Relaxed point defects in Cu2HgI4 (I-42m)

Each is one defect in a periodic cell, named by the atoms that it adds and removes. Nearby atoms may have rearranged, and its site needn't be the most stable one. Unless it was free, the lattice is the bulk crystal's, which may come from another functional.

One interstitial Cu atom (Cu17Hg8I32, charge +1), loosely relaxed in r2SCAN+rVV10:
57
Lattice="-12.0548 0 0 0 -12.0548 0 -6.0274 -6.0274 12.3592" pbc="T T T"
Hg -11.941 -11.957 0.125
Hg -6.132 -6.147 0.126
I -7.702 -10.38 1.64
I -1.673 -10.36 1.591
I -4.359 -7.726 1.612
I -1.579 -4.45 1.627
I -7.719 -4.35 1.592
I -10.356 -1.673 1.614
I -4.441 -1.586 1.633
I -10.379 -7.704 1.67
Cu -9.038 -12.053 3.119
Cu -2.962 -12.001 3.112
Cu -12.071 -9.053 3.122
Cu -6.03 -9.042 3.123
Cu -3.057 -6.075 3.117
Cu -9.033 -6.004 3.115
Cu -6.079 -3.06 3.118
Cu -12.01 -2.971 3.12
I -4.648 -4.646 4.548
I -13.443 -13.438 4.553
I -7.402 -13.436 4.569
I -10.689 -10.687 4.565
I -4.651 -10.686 4.565
I -13.437 -7.398 4.57
I -7.403 -7.389 4.562
I -10.686 -4.648 4.57
Hg -15.064 -15.079 6.234
Hg -9.036 -15.079 6.213
Hg -15.063 -9.051 6.208
Hg -9.035 -9.047 6.185
I -10.701 -13.392 7.764
I -4.687 -13.396 7.771
I -13.406 -10.703 7.787
I -7.386 -10.697 7.793
I -10.702 -7.388 7.782
I -4.689 -7.383 7.766
I -13.398 -4.682 7.794
I -7.384 -4.686 7.786
Cu -12.039 -15.055 9.238
Cu -6.04 -15.053 9.234
Cu -9.011 -12.089 9.237
Cu -15.086 -12.049 9.244
Cu -5.982 -9.082 9.237
Cu -12.103 -8.996 9.24
Cu -15.081 -6.036 9.239
Cu -9.089 -5.993 9.244
I -16.446 -16.427 10.693
I -10.412 -16.412 10.737
I -13.709 -13.701 10.694
I -7.682 -13.713 10.733
I -10.495 -10.481 10.717
I -16.42 -10.403 10.742
I -13.732 -7.671 10.735
I -7.598 -7.594 10.711
Hg -12.151 -17.992 12.29
Hg -17.967 -12.176 12.283
Cu -9.037 -9.042 12.342

One interstitial Hg atom (Cu16Hg9I32, charge +2), relaxed in r2SCAN+rVV10:
57
Lattice="-12.0548 0 0 0 -12.0548 0 -6.0274 -6.0274 12.3592" pbc="T T T"
Hg -11.811 -11.835 0.245
Hg -6.254 -6.271 0.245
I -1.687 -10.359 1.611
I -4.338 -7.731 1.632
I -7.726 -4.344 1.614
I -10.355 -1.691 1.641
I -7.7 -10.38 1.675
I -10.373 -7.707 1.688
I -4.577 -1.452 1.746
I -1.431 -4.601 1.751
Cu -9.044 -12.055 3.148
Cu -12.065 -9.059 3.135
Cu -6.022 -9.033 3.148
Cu -9.026 -6.015 3.146
Cu -2.973 -11.947 3.184
Cu -3.071 -6.118 3.19
Cu -6.118 -3.079 3.18
Cu -11.962 -2.983 3.193
I -13.447 -13.44 4.548
I -7.407 -13.415 4.603
I -10.703 -10.698 4.579
I -4.682 -10.672 4.618
I -13.414 -7.417 4.602
I -7.388 -7.384 4.582
I -10.666 -4.676 4.621
I -4.647 -4.644 4.567
Hg -15.064 -15.068 6.24
Hg -9.032 -15.069 6.213
Hg -9.035 -9.054 6.17
Hg -15.065 -9.049 6.21
I -10.73 -13.414 7.723
I -13.417 -10.717 7.748
I -4.674 -7.354 7.716
I -7.36 -4.666 7.747
I -4.691 -13.396 7.766
I -7.39 -10.691 7.788
I -10.698 -7.385 7.759
I -13.4 -4.687 7.768
Cu -12.056 -15.069 9.213
Cu -6.036 -15.054 9.224
Cu -15.082 -12.054 9.217
Cu -9.025 -12.127 9.168
Cu -5.95 -9.057 9.172
Cu -12.144 -8.973 9.168
Cu -15.076 -6.033 9.208
Cu -9.098 -5.943 9.163
I -10.629 -10.596 10.604
I -7.486 -7.455 10.605
I -16.419 -16.412 10.676
I -10.402 -16.407 10.709
I -13.727 -13.72 10.676
I -7.703 -13.712 10.708
I -16.419 -10.383 10.706
I -13.738 -7.678 10.711
Hg -17.838 -12.298 12.148
Hg -12.256 -17.882 12.177
Hg -9.024 -9.06 12.354

Hg in place of one Cu atom (Cu15Hg9I32, charge +1), loosely relaxed in r2SCAN+rVV10:
56
Lattice="-12.0548 0 0 0 -12.0548 0 -6.0274 -6.0274 12.3592" pbc="T T T"
Hg -6.019 -6.014 0.008
Hg -6.021 -0.027 0.005
I -1.77 -10.5 1.468
I -10.295 -7.58 1.48
I -7.686 -10.414 1.592
I -4.381 -7.672 1.613
I -1.667 -4.359 1.622
I -7.673 -4.341 1.585
I -10.401 -1.666 1.643
I -4.391 -1.691 1.592
Cu -8.97 -12.099 3.077
Cu -3.057 -12.105 3.076
Hg -12.058 -9.056 3.142
Cu -6.04 -9.047 3.064
Cu -9 -5.976 3.078
Cu -3.079 -5.982 3.078
Cu -12.068 -3.018 3.115
Cu -6.036 -3.017 3.092
I -13.45 -13.419 4.549
I -4.656 -10.674 4.52
I -7.409 -7.405 4.526
I -10.668 -4.657 4.544
I -7.38 -13.453 4.58
I -4.682 -4.631 4.577
I -10.535 -10.809 4.694
I -13.578 -7.284 4.689
Hg -15.063 -15.07 6.218
Hg -9.026 -3.039 6.219
Hg -3.123 -9.148 6.324
Hg -8.919 -8.95 6.332
I -10.694 -13.423 7.783
I -4.668 -13.398 7.786
I -13.375 -10.71 7.787
I -7.349 -10.737 7.823
I -10.728 -7.364 7.771
I -4.701 -7.343 7.794
I -13.414 -4.659 7.817
I -7.387 -4.683 7.82
Cu -12.05 -15.05 9.27
Cu -6.022 -15.052 9.257
Cu -15.058 -12.055 9.259
Cu -9.054 -12.074 9.276
Cu -12.052 -9.024 9.272
Cu -6.022 -9.025 9.272
Cu -15.081 -6.012 9.281
Cu -9.068 -6.033 9.275
I -16.449 -16.417 10.741
I -10.438 -16.445 10.73
I -13.681 -13.677 10.726
I -7.674 -13.707 10.736
I -16.418 -10.393 10.718
I -10.42 -10.413 10.718
I -13.703 -7.657 10.72
I -7.697 -7.684 10.724
Hg -6.103 -11.966 12.286
Hg -18 -6.125 12.289

One Cu vacancy (Cu15Hg8I32, charge -1), relaxed in r2SCAN+rVV10:
55
Lattice="-12.0548 0 0 0 -12.0548 0 -6.0274 -6.0274 12.3592" pbc="T T T"
Hg -6.017 -12.042 0.026
Hg -6.027 -6.059 0.032
Hg -0.081 -11.999 0.116
Hg -11.957 -6.099 0.116
I -7.663 -10.417 1.647
I -1.671 -10.365 1.65
I -7.67 -4.355 1.596
I -1.661 -4.377 1.564
I -10.392 -1.657 1.576
I -4.37 -1.661 1.603
I -10.363 -7.711 1.663
I -4.383 -7.67 1.655
Cu -12.06 -3.019 3.032
Cu -9.092 -12.061 3.134
Cu -3.024 -12.015 3.056
Cu -9.018 -6.034 3.059
Cu -2.962 -6.009 3.128
Cu -6.028 -3.001 3.086
Cu -6.028 -9.041 3.155
I -13.445 -13.442 4.521
I -10.744 -10.657 4.477
I -13.373 -7.409 4.482
I -10.67 -4.635 4.524
I -4.651 -4.638 4.549
I -7.41 -13.434 4.557
I -4.646 -10.687 4.596
I -7.413 -7.392 4.596
Hg -9.108 -9.156 6.096
Hg -14.976 -8.953 6.094
Hg -15.036 -3.027 6.192
Hg -9.053 -3.025 6.198
I -10.687 -13.388 7.78
I -4.661 -13.438 7.8
I -13.448 -10.683 7.78
I -7.392 -10.674 7.786
I -10.658 -7.402 7.762
I -4.656 -7.4 7.756
I -13.413 -4.681 7.809
I -7.391 -4.646 7.823
Cu -12.043 -15.047 9.248
Cu -12.049 -9.032 9.221
Cu -6.015 -9.018 9.248
Cu -6.018 -15.057 9.328
Cu -15.095 -12.03 9.277
Cu -9.024 -12.032 9.278
Cu -15.098 -6.057 9.271
Cu -9.037 -6.055 9.281
I -10.421 -16.441 10.717
I -13.696 -13.684 10.713
I -16.476 -10.413 10.741
I -10.445 -10.417 10.727
I -13.673 -7.663 10.722
I -7.64 -7.661 10.741
I -16.454 -16.481 10.756
I -7.657 -13.656 10.76

One Hg vacancy (Cu16Hg7I32, charge -2), relaxed in r2SCAN+rVV10:
55
Lattice="-12.0548 0 0 0 -12.0548 0 -6.0274 -6.0274 12.3592" pbc="T T T"
Hg -6.02 -12.065 0.023
Hg -12.044 -6.029 0.024
Hg -6.025 -6.035 0.043
I -1.53 -10.523 1.477
I -10.532 -1.518 1.467
I -7.682 -10.415 1.619
I -10.414 -7.679 1.639
I -4.34 -7.713 1.588
I -1.638 -4.369 1.624
I -7.717 -4.336 1.572
I -4.373 -1.643 1.637
Cu -9.129 -12.132 3.006
Cu -2.924 -11.971 3.015
Cu -12.147 -9.119 3.02
Cu -11.965 -2.922 3.006
Cu -6.016 -9.052 3.072
Cu -9.054 -5.991 3.071
Cu -2.997 -6.037 3.073
Cu -6.062 -2.997 3.074
I -13.437 -13.437 4.524
I -7.44 -13.413 4.543
I -10.675 -10.666 4.52
I -4.635 -10.688 4.537
I -13.422 -7.416 4.549
I -7.416 -7.4 4.534
I -10.695 -4.619 4.539
I -4.654 -4.641 4.53
Hg -15.029 -15.053 6.204
Hg -9.058 -9.082 6.206
Hg -3.032 -9.028 6.203
Hg -8.995 -3.064 6.202
I -10.679 -13.418 7.793
I -4.677 -13.421 7.785
I -13.41 -10.694 7.817
I -7.364 -10.688 7.807
I -10.677 -7.366 7.788
I -4.663 -7.387 7.816
I -13.414 -4.686 7.802
I -7.376 -4.67 7.841
Cu -12.057 -15.073 9.276
Cu -5.928 -15.127 9.34
Cu -15.085 -12.073 9.288
Cu -9.027 -12.042 9.286
Cu -12.027 -9.017 9.282
Cu -6.114 -8.951 9.338
Cu -8.965 -6.116 9.346
Cu -15.146 -5.938 9.335
I -10.415 -16.462 10.714
I -13.701 -13.706 10.748
I -7.642 -13.69 10.716
I -16.47 -10.412 10.71
I -13.692 -7.641 10.706
I -10.403 -10.403 10.756
I -16.544 -16.544 10.861
I -7.559 -7.559 10.872

Cu in place of one Hg atom (Cu17Hg7I32, charge -1), relaxed in r2SCAN+rVV10:
56
Lattice="-12.0548 0 0 0 -12.0548 0 -6.0274 -6.0274 12.3592" pbc="T T T"
Cu -12.05 -12.056 0.019
Hg -6.023 -12.066 0.03
Hg -12.048 -6.036 0.03
Hg -6.02 -6.037 0.038
I -1.52 -10.516 1.47
I -10.529 -1.528 1.47
I -7.685 -10.389 1.598
I -10.388 -7.68 1.615
I -4.342 -7.71 1.599
I -1.663 -4.365 1.592
I -7.705 -4.34 1.58
I -4.366 -1.658 1.616
Cu -9.115 -12.072 3
Cu -2.942 -12.008 3.007
Cu -12.077 -9.105 3.017
Cu -12.049 -2.931 3.003
Cu -6.023 -9.051 3.079
Cu -9.048 -5.995 3.075
Cu -2.997 -6.026 3.074
Cu -6.05 -2.997 3.079
I -13.446 -13.424 4.541
I -7.453 -13.405 4.513
I -10.677 -10.673 4.54
I -4.62 -10.69 4.517
I -13.413 -7.433 4.517
I -7.417 -7.402 4.535
I -10.703 -4.596 4.506
I -4.652 -4.641 4.532
Hg -15.043 -15.066 6.206
Hg -9.046 -9.067 6.21
Hg -15.072 -9.034 6.195
Hg -9.005 -3.05 6.199
I -10.679 -13.418 7.793
I -4.68 -13.446 7.826
I -13.411 -10.688 7.816
I -7.357 -10.657 7.839
I -10.65 -7.359 7.824
I -4.666 -7.38 7.792
I -13.446 -4.689 7.844
I -7.372 -4.674 7.826
Cu -12.052 -15.066 9.277
Cu -15.078 -12.063 9.287
Cu -9.027 -12.046 9.281
Cu -12.029 -9.017 9.279
Cu -6.035 -8.958 9.347
Cu -5.986 -15.127 9.357
Cu -15.143 -6.01 9.354
Cu -8.972 -6.05 9.361
I -10.426 -16.443 10.742
I -13.702 -13.703 10.747
I -7.664 -13.69 10.74
I -16.449 -10.419 10.741
I -10.402 -10.405 10.748
I -13.689 -7.666 10.736
I -16.557 -16.563 10.882
I -7.541 -7.547 10.874
